Crystal record: Be2AlN2Cl (P-6m2)

This crystal was modelled from Be2ScN2Cl (P-6m2; itself a randomly generated crystal) by replacing Sc by Al.

How was it computed?
Quantum ESPRESSO relaxed the cell in PBE, with SPMS 1.0 norm-conserving PBE pseudopotentials, cutoffs of 80 Ry for the orbitals and 320 Ry for the density, and Gaussian smearing of 0.02 eV. That geometry also served for G0W0@LDA (ABINIT). A copy was also relaxed with the machine-learned potential SevenNet-l3i5+D3(BJ).

Computing times, on virtual CPUs of a shared server
Method | k-points | One run
PBE (Quantum ESPRESSO) | 9×9×3 | 44 s on 1 CPU
r2SCAN (GPAW) | 9×9×3 | not given
HSE06 (VASP) | 5×5×2 | not given
G0W0@LDA (ABINIT) | 4×4×2 | not given
SevenNet-l3i5+D3(BJ) | n/a | under 1 s on 1 CPU
One run is the wall time to compute the 6-atom cell from scratch, at fixed geometry with those k-points, plus any analysis of its bands, orbitals and charges, which differs between methods.

A machine-learned potential finds that this structure, once disturbed, distorts and gains at least 181 meV per atom. The G0W0@LDA gap is rough, as its k-mesh is coarse.

Where are the atoms?
The crystal is hexagonal (P-6m2). Its primitive cell in extended XYZ format, in Å:
6
Lattice="2.8855 0 0 -1.4427 2.4989 0 0 0 7.9958" pbc="T T T"
Be 0 0 1.997
Be 0 0 5.999
N 0 1.666 2.698
N 0 1.666 5.298
Cl 0 0 0
Al 1.443 0.833 3.998

Be has 1 Cl at 2.00 and 3 N at 1.81 Å; Al has 6 N at 2.11 Å.

What does the calculation predict?
Band gap (eV): PBE gives 0.87, G0W0@LDA gives 2.80
Formation energy (eV/atom): PBE gives −0.798, SevenNet-l3i5+D3(BJ) gives −1.012
Volume per atom (Å³): PBE gives 9.61, SevenNet-l3i5+D3(BJ) gives 8.99
Mean static permittivity: PBE gives 21.0
Long-wavelength refractive index: PBE gives 2.26

In PBE the gap is indirect; the valence edge is mainly Cl p.

What is known of its stability?
At 0 K, PBE finds it unstable, with imaginary vibration at the zone centre (down to 133i cm⁻¹).